Relaxed point defects in Cd2OS (I-42d)

Each is one defect in a periodic cell, named by the atoms that it adds and removes. Nearby atoms may have rearranged, and its site needn't be the most stable one. Unless it was free, the lattice is the bulk crystal's, which may come from another functional.

Cd in place of one O atom (Cd25O11S12, charge +3, atomic moments summing to 0.5 μB), relaxed in r2SCAN:
48
Lattice="2.7385 -8.2156 -5.4031 2.7385 8.2156 -5.4031 8.2156 -2.7385 5.4031" pbc="T T T"
O 5.43 2.665 -8.157
O 5.434 -2.851 -7.924
S 8.462 -0.18 -7.923
Cd 6.828 -1.697 -6.717
Cd 4.101 -3.995 -6.545
Cd 4.149 1.743 -6.527
S 5.621 -5.588 -5.417
O 2.762 -2.717 -5.389
O 8.226 -2.747 -5.379
S 5.6 0.061 -5.442
S 5.291 5.452 -5.418
S 11.001 -0.008 -5.328
Cd 12.649 -1.685 -4.279
Cd 3.975 -1.33 -4.171
Cd 7.176 -4.119 -4.041
Cd 9.173 -1.354 -4.036
Cd 7.183 1.425 -4.024
Cd 3.747 4.077 -3.946
Cd 12.241 -4.535 -3.682
Cd 4.396 -6.697 -3.628
O 2.812 0.013 -2.826
S 5.512 2.787 -2.75
O 8.264 -5.517 -2.717
S 5.422 -2.82 -2.737
O 8.203 0.023 -2.684
S 10.817 2.731 -2.723
S 10.921 -2.631 -2.585
Cd 1.572 -1.301 -1.726
Cd 4.21 1.066 -1.496
Cd 6.827 -1.149 -1.436
Cd 6.802 4.475 -1.417
Cd 6.896 -6.483 -1.329
Cd 9.555 -4.464 -1.311
Cd 4.045 -4.348 -1.285
Cd 9.532 1.07 -1.297
O 5.469 -5.471 -0.058
S 8.221 -2.752 -0.064
O 5.489 -0.036 -0.091
S 8.151 2.807 -0.084
O 10.902 0.047 0.05
Cd 4.304 -1.398 1.106
Cd 6.519 1.374 1.223
Cd 6.548 -4.07 1.26
Cd 9.829 -1.407 1.298
Cd 9.888 -6.688 1.431
O 5.375 -2.737 2.538
S 8.275 0.101 2.61
Cd 6.557 -1.325 3.562

Cd in place of one S atom (Cd25O12S11, charge +4), relaxed in r2SCAN:
48
Lattice="2.7385 -8.2156 -5.4031 2.7385 8.2156 -5.4031 8.2156 -2.7385 5.4031" pbc="T T T"
S 8.049 -0.011 -7.961
O 5.417 -2.687 -7.87
Cd 7.302 -2.062 -6.906
Cd 4.011 2.248 -6.944
Cd 4.091 -4.278 -6.776
Cd 4.356 -1.306 -6.484
O 2.872 -2.66 -5.544
O 13.648 -2.698 -5.392
S 10.945 -0.052 -5.385
O 2.728 2.837 -5.373
S 5.511 -5.591 -5.286
O 8.417 -2.871 -5.295
Cd 12.65 -4.157 -4.189
Cd 7.162 -4.193 -4.068
Cd 3.859 4.169 -4.057
Cd 3.748 -6.861 -4.008
Cd 9.248 -1.302 -4.036
Cd 7.366 1.704 -3.874
Cd 3.453 -1.657 -3.612
S 5.596 -2.557 -2.91
O 2.84 -5.28 -2.768
O 8.171 -5.54 -2.669
O 2.668 0.057 -2.694
O 8.206 0.077 -2.724
S 5.411 2.707 -2.71
O 8.162 5.448 -2.733
S 11.221 -2.617 -2.56
Cd 9.511 -9.909 -1.371
Cd 9.461 -4.369 -1.429
Cd 4.255 -4.209 -1.414
Cd 6.821 -6.611 -1.3
Cd 1.269 -1.029 -1.338
Cd 6.812 -0.964 -1.342
Cd 4.08 1.037 -1.317
Cd 9.553 1.184 -1.341
Cd 7.004 4.226 -1.349
S 2.707 -2.69 -0.05
S 8.248 -2.661 -0.145
O 5.509 -5.366 -0.043
O 5.409 -0.038 0.04
S 8.202 2.655 0.147
Cd 9.843 -6.827 1.195
Cd 6.653 -3.955 1.281
Cd 9.872 -1.372 1.266
Cd 4.294 -1.351 1.404
Cd 6.475 1.287 1.407
S 8.238 -5.462 2.621
S 8.137 -0.142 2.611

Cd in place of one S atom (Cd25O12S11, charge -2), relaxed in r2SCAN:
48
Lattice="2.7385 -8.2156 -5.4031 2.7385 8.2156 -5.4031 8.2156 -2.7385 5.4031" pbc="T T T"
O 5.576 -2.794 -8.226
O 5.392 2.574 -7.903
Cd 7.179 -1.901 -6.937
Cd 4.227 -3.543 -6.625
Cd 4.217 1.302 -6.292
O 8.467 -2.967 -5.411
S 10.918 0.014 -5.383
S 5.37 -5.441 -5.322
O 13.609 -2.707 -5.338
Cd 5.658 -0.805 -5.084
Cd 7.192 1.329 -4.323
Cd 3.13 -0.986 -4.208
Cd 7.041 -3.982 -4.088
Cd 9.286 -1.428 -4.083
Cd 3.905 4.03 -4.114
Cd 3.762 -6.879 -3.958
Cd 12.578 -4.158 -4.015
S 5.303 -2.511 -2.851
S 5.589 -8.217 -2.812
O 8.151 -5.386 -2.77
O 8.239 0.034 -2.789
S 5.569 2.642 -2.76
S 11.004 -2.718 -2.67
O 2.456 0.2 -2.511
Cd 4.101 -4.353 -1.454
Cd 6.812 -0.984 -1.461
Cd 9.689 1.008 -1.47
Cd 6.887 -6.563 -1.405
Cd 9.545 -4.376 -1.409
Cd 7.035 4.238 -1.434
Cd 9.597 -9.8 -1.344
Cd 4.031 1.188 -1.335
Cd 1.296 -1.102 -1.194
O 5.54 -5.375 -0.12
S 8.21 -2.609 -0.064
O 5.481 0.082 -0.054
S 2.813 -2.733 -0.008
O 10.956 -0.013 -0.014
S 8.335 2.621 -0.04
O 10.769 -5.521 0.051
Cd 6.652 -4.085 1.278
Cd 4.52 -1.376 1.28
Cd 6.542 1.459 1.312
Cd 9.896 -7.003 1.445
Cd 9.708 -1.12 1.426
S 8.281 -5.438 2.671
O 5.577 -2.728 2.661
S 8.155 0.233 2.849

Cd in place of one S atom (Cd25O12S11, charge +3, atomic moments summing to 0.6 μB), relaxed in r2SCAN:
48
Lattice="2.7385 -8.2156 -5.4031 2.7385 8.2156 -5.4031 8.2156 -2.7385 5.4031" pbc="T T T"
S 8.121 0.012 -8.021
O 5.399 -2.661 -7.948
Cd 3.992 2.105 -6.932
Cd 4.085 -4.133 -6.796
Cd 7.179 -1.897 -6.823
Cd 4.468 -1.105 -6.385
O 2.866 -2.635 -5.539
O 13.654 -2.721 -5.404
S 10.96 -0.028 -5.376
O 2.734 2.81 -5.375
S 5.484 -5.543 -5.334
O 8.359 -2.848 -5.329
Cd 12.616 -4.161 -4.182
Cd 7.133 -4.172 -4.062
Cd 3.77 -6.867 -4.038
Cd 9.29 -1.346 -4.035
Cd 3.809 4.189 -4.029
Cd 7.355 1.626 -3.884
Cd 3.599 -1.574 -3.69
O 2.805 -5.35 -2.751
S 5.575 -2.651 -2.77
S 5.398 2.674 -2.762
O 8.18 -5.521 -2.689
O 2.689 0.039 -2.68
O 8.219 0.032 -2.72
O 8.173 5.443 -2.728
S 11.113 -2.684 -2.632
Cd 9.517 -9.904 -1.364
Cd 9.487 -4.387 -1.41
Cd 4.188 -4.28 -1.368
Cd 6.911 4.255 -1.393
Cd 6.844 -6.599 -1.311
Cd 1.292 -1.061 -1.346
Cd 6.833 -0.993 -1.324
Cd 4.082 1.058 -1.306
Cd 9.572 1.16 -1.348
S 8.262 -2.68 -0.102
O 5.506 -5.409 -0.024
S 2.698 -2.713 -0.024
O 5.423 -0.029 0.032
S 8.18 2.674 0.065
Cd 9.896 -6.806 1.208
Cd 6.645 -3.988 1.292
Cd 9.877 -1.374 1.301
Cd 4.323 -1.369 1.385
Cd 6.502 1.308 1.391
S 8.242 -5.483 2.625
S 8.153 -0.112 2.639

One Cd vacancy (Cd63O32S32, charge -2), relaxed in r2SCAN:
127
Lattice="0 -10.9542 -10.8062 -10.9542 0 -10.8062 10.9542 0 -10.8062" pbc="T T T"
Cd -1.344 -9.351 -28.328
O -2.756 -8.217 -26.976
Cd 1.655 -9.599 -25.706
Cd -1.614 -6.826 -25.699
Cd -3.863 -9.562 -25.64
O -2.77 -10.95 -24.301
S -5.524 -8.242 -24.256
S 0.01 -8.228 -24.328
O -2.722 -5.474 -24.322
Cd -1.373 -9.871 -22.97
Cd 4.138 -9.882 -22.972
Cd -4.101 -6.568 -22.988
Cd 1.363 -6.558 -22.974
Cd -1.388 -4.339 -22.949
Cd -6.996 -9.775 -22.799
S -2.728 -8.209 -21.61
S 2.756 -8.218 -21.627
O -0.002 -5.47 -21.621
S -2.715 -2.743 -21.515
S -8.427 -8.298 -21.408
Cd -6.648 -6.906 -20.377
Cd -4.41 -9.589 -20.279
Cd 1.096 -9.586 -20.272
Cd 6.615 -9.592 -20.268
Cd 4.42 -6.847 -20.267
Cd -4.394 -4.151 -20.257
Cd 1.091 -4.065 -20.297
Cd -1.089 -6.817 -20.248
Cd -0.958 -1.221 -20.247
S -8.427 -10.872 -19.14
O -5.517 -8.223 -18.954
O 0.006 -8.217 -18.921
O 5.508 -8.219 -18.922
S -2.742 -5.488 -18.866
S 2.735 -5.485 -18.939
S -8.155 -5.447 -18.897
O -5.464 -2.746 -18.912
O 0.031 -2.71 -18.927
S -2.735 -0.016 -18.892
O 10.825 -8.101 -18.708
Cd -6.985 -9.405 -17.746
Cd -1.373 -9.307 -17.571
Cd 4.135 -9.298 -17.567
Cd -9.541 -7.16 -17.625
Cd -4.177 -7.165 -17.583
Cd 1.377 -7.129 -17.56
Cd 6.943 -7.12 -17.616
Cd -1.343 -3.768 -17.597
Cd 4.107 -3.841 -17.57
Cd -4.095 -1.658 -17.564
Cd 1.467 -1.573 -17.632
Cd -6.825 -3.802 -17.53
S -5.516 -10.934 -16.289
S 0.012 -10.951 -16.216
O -8.189 -8.257 -16.247
O -2.765 -8.226 -16.242
O 2.753 -8.219 -16.221
S -5.457 -5.472 -16.194
S -0.003 -5.455 -16.248
S 5.507 -5.502 -16.24
O -2.723 -2.737 -16.211
O 2.746 -2.744 -16.218
S 0.003 -0.071 -16.174
S -5.472 -0.009 -16.213
Cd -3.854 -9.615 -14.896
Cd -7.128 -6.885 -14.908
Cd 3.85 -6.852 -14.858
Cd -1.664 -6.842 -14.915
Cd -9.295 -4.115 -14.873
Cd -3.793 -4.11 -14.861
Cd 1.642 -4.106 -14.868
Cd 7.132 -4.109 -14.867
Cd 3.846 -1.365 -14.882
Cd 1.653 -9.574 -14.837
Cd -1.665 -1.379 -14.814
Cd -7.129 -1.342 -14.829
S 0.003 -8.156 -13.562
O 2.761 -10.922 -13.498
S -5.473 -8.218 -13.526
O -8.207 -5.516 -13.542
O -2.723 -5.488 -13.521
O 2.747 -5.474 -13.526
S -10.918 -2.764 -13.509
S -5.464 -2.751 -13.54
S -0.006 -2.769 -13.484
S 5.502 -2.718 -13.501
O 2.752 -0.002 -13.517
Cd -1.337 -9.835 -12.216
Cd -4.094 -6.572 -12.168
Cd -6.83 -4.425 -12.208
Cd 4.108 -4.378 -12.169
Cd -4.183 -1.059 -12.153
Cd 1.38 -1.095 -12.174
Cd 1.467 -6.644 -12.114
Cd -1.349 -4.45 -12.13
Cd -9.536 -1.072 -12.121
Cd 6.944 -1.105 -12.12
O 10.829 -0.137 -11.038
S -2.745 -2.727 -10.869
S -2.733 -8.223 -10.849
O -5.467 -5.48 -10.829
O 0.03 -5.516 -10.814
O 5.474 -5.487 -10.83
S -8.161 -2.783 -10.843
S 2.736 -2.74 -10.796
O -5.527 -0.001 -10.79
O 0.007 -0.006 -10.818
O 5.51 -0.009 -10.815
Cd -0.96 -7.004 -9.491
Cd -4.398 -4.074 -9.483
Cd -1.087 -1.403 -9.485
Cd 4.42 -1.375 -9.464
Cd 1.091 -4.163 -9.438
Cd -6.652 -1.322 -9.363
S -2.718 -5.482 -8.227
O -0.001 -2.754 -8.118
O -5.478 -2.736 -8.104
S -2.729 -0.007 -8.135
S 2.752 -0.005 -8.111
Cd -1.393 -3.887 -6.789
Cd -4.095 -1.654 -6.754
Cd 1.362 -1.667 -6.761
S 0.033 -5.464 -5.428
O -2.721 -2.749 -5.419
O 2.75 -2.711 -5.393
Cd -1.608 -1.401 -4.036
O -2.75 -0.013 -2.762
